Relaxed structures from a DFT study of H2O adsorbed on α-cristobalite SiO2(101) with 4.9 Si-H per nm²

They can include metastable forms and reference structures, such as a clean host or a free molecule. Learned potentials proposed many of the starting structures, and made any amorphous part.

A slab (H18O57Si32), relaxed in r2SCAN+rVV10 with the first 40 atoms held:
107
Lattice="12.8567 0 0 -2.0524 12.6918 0 0 0 25" pbc="T T F"
H 7.08 2.814 5
H 3.353 5.987 5
H -0.375 9.16 5
H 8.755 12.333 5
H 1.73 0.184 5.474
H 10.859 3.357 5.474
H 7.132 6.53 5.474
H 3.405 9.703 5.474
O 5.86 1.102 6.332
O 2.133 4.275 6.332
O 11.262 7.448 6.332
O 7.535 10.621 6.332
Si 6.589 2.542 6.355
Si 2.862 5.715 6.355
Si -0.866 8.888 6.355
Si 8.264 12.061 6.355
Si 2.254 0.294 6.843
O 9.267 0.518 6.773
Si 11.383 3.467 6.843
O 5.539 3.691 6.773
Si 7.656 6.64 6.843
O 1.812 6.864 6.773
Si 3.929 9.813 6.843
O 10.941 10.037 6.773
O 0 2.816 6.898
O 9.129 5.989 6.898
O 5.402 9.162 6.898
O 1.675 12.335 6.898
Si 5.232 0.017 7.345
O 2.383 1.84 7.29
Si 1.505 3.19 7.345
O 11.512 5.013 7.29
Si 10.634 6.363 7.345
O 7.785 8.186 7.29
Si 6.907 9.536 7.345
O 4.058 11.358 7.29
O 7.806 2.577 7.414
O 4.078 5.75 7.414
O 0.351 8.923 7.414
O 9.48 12.096 7.414
Si 9.104 1.719 7.845
Si 5.376 4.892 7.845
Si 1.649 8.065 7.845
Si 10.777 11.238 7.843
O 10.408 2.672 7.866
O 6.68 5.847 7.865
O 2.954 9.019 7.864
O -0.774 12.19 7.867
O 5.268 0.64 8.836
O 1.528 3.818 8.836
O 10.671 6.992 8.833
O 6.945 10.169 8.832
O 8.902 1.123 9.331
O 5.179 4.296 9.329
O 1.448 7.472 9.329
O 10.565 10.646 9.331
Si 4.728 0.34 10.327
O 0.265 2.076 10.318
Si 0.986 3.524 10.328
O 9.406 5.258 10.331
Si 10.142 6.695 10.326
O 5.716 8.43 10.346
Si 6.422 9.881 10.328
O 1.962 11.584 10.329
Si 9.526 1.263 10.815
O 3.671 1.482 10.757
Si 5.802 4.43 10.814
O -0.075 4.653 10.776
O 3.57 6.958 10.835
Si 2.085 7.595 10.811
O 9.082 7.839 10.754
O -0.17 10.132 10.84
Si -1.64 10.784 10.801
O 5.364 11.015 10.768
O 10.995 0.596 10.873
O 7.276 3.77 10.87
Si 12.497 0.985 11.337
O 9.675 2.81 11.258
Si 8.778 4.156 11.339
O 5.951 5.976 11.265
Si 5.062 7.327 11.337
O 2.214 9.139 11.271
Si 1.329 10.489 11.349
O -1.522 12.324 11.271
O 5.944 0.391 11.391
O 2.209 3.554 11.385
O 11.363 6.75 11.38
O 7.657 9.942 11.375
O 8.553 0.487 11.842
Si 3.513 2.697 11.824
O 4.825 3.645 11.829
Si -0.202 5.879 11.846
O 1.147 6.763 11.815
Si 8.932 9.049 11.818
O 10.277 9.963 11.843
Si 5.194 12.227 11.836
H 12.518 1.507 12.712
H 8.793 4.672 12.716
H 5.061 7.837 12.717
H 1.342 11.033 12.713
H -1.19 9.009 13.093
H 3.324 2.179 13.183
H -0.409 5.361 13.199
H 8.736 8.54 13.181
H 5.002 11.707 13.194
O -0.436 8.664 13.587
H -0.571 8.973 14.486

A slab (H18O57Si32), relaxed in r2SCAN+rVV10 with the first 40 atoms held:
107
Lattice="12.8567 0 0 -2.0524 12.6918 0 0 0 25" pbc="T T F"
H 7.08 2.814 5
H 3.353 5.987 5
H -0.375 9.16 5
H 8.755 12.333 5
H 1.73 0.184 5.474
H 10.859 3.357 5.474
H 7.132 6.53 5.474
H 3.405 9.703 5.474
O 5.86 1.102 6.332
O 2.133 4.275 6.332
O 11.262 7.448 6.332
O 7.535 10.621 6.332
Si 6.589 2.542 6.355
Si 2.862 5.715 6.355
Si -0.866 8.888 6.355
Si 8.264 12.061 6.355
Si 2.254 0.294 6.843
O 9.267 0.518 6.773
Si 11.383 3.467 6.843
O 5.539 3.691 6.773
Si 7.656 6.64 6.843
O 1.812 6.864 6.773
Si 3.929 9.813 6.843
O 10.941 10.037 6.773
O 0 2.816 6.898
O 9.129 5.989 6.898
O 5.402 9.162 6.898
O 1.675 12.335 6.898
Si 5.232 0.017 7.345
O 2.383 1.84 7.29
Si 1.505 3.19 7.345
O 11.512 5.013 7.29
Si 10.634 6.363 7.345
O 7.785 8.186 7.29
Si 6.907 9.536 7.345
O 4.058 11.358 7.29
O 7.806 2.577 7.414
O 4.078 5.75 7.414
O 0.351 8.923 7.414
O 9.48 12.096 7.414
Si 9.103 1.719 7.843
Si 5.376 4.892 7.845
Si 1.649 8.065 7.844
Si 10.779 11.238 7.845
O 10.408 2.671 7.867
O 6.68 5.846 7.865
O 2.953 9.02 7.865
O -0.773 12.192 7.864
O 5.271 0.65 8.832
O 1.54 3.813 8.837
O 10.658 6.991 8.836
O 6.944 10.164 8.833
O 8.89 1.127 9.331
O 5.175 4.296 9.331
O 1.452 7.469 9.329
O 10.577 10.645 9.329
Si 4.748 0.361 10.329
O 0.291 2.063 10.33
Si 1.001 3.512 10.327
O 9.395 5.246 10.315
Si 10.115 6.696 10.327
O 5.677 8.43 10.329
Si 6.415 9.866 10.325
O 1.99 11.602 10.347
O 11.013 0.613 10.838
Si 9.542 1.264 10.801
O 3.69 1.496 10.769
Si 5.799 4.436 10.815
O -0.057 4.653 10.758
Si 2.075 7.601 10.814
O 9.053 7.822 10.778
O -0.157 10.13 10.833
Si -1.642 10.765 10.81
O 5.355 11.01 10.754
O 7.267 3.768 10.872
O 3.548 6.942 10.871
Si 12.512 0.969 11.349
O 9.658 2.803 11.272
Si 8.77 4.157 11.335
O 5.948 5.983 11.257
Si 5.051 7.328 11.338
O 2.224 9.148 11.265
Si 1.335 10.499 11.337
O -1.513 12.309 11.273
O 5.984 0.423 11.374
O 2.218 3.564 11.391
O 11.338 6.724 11.386
O 7.635 9.92 11.38
O 8.605 0.44 11.843
Si 3.52 2.708 11.836
O 4.827 3.66 11.842
Si -0.214 5.868 11.824
O 1.097 6.817 11.828
Si 8.927 9.05 11.846
O 10.278 9.931 11.813
Si 5.205 12.22 11.818
H 12.523 1.512 12.713
H 8.79 4.681 12.71
H 5.067 7.845 12.715
H 1.333 11.008 12.716
H 7.939 12.184 13.094
H 3.328 2.188 13.194
H -0.403 5.351 13.183
H 8.721 8.533 13.2
H 5.008 11.711 13.18
O 8.693 11.821 13.576
H 8.567 12.112 14.482
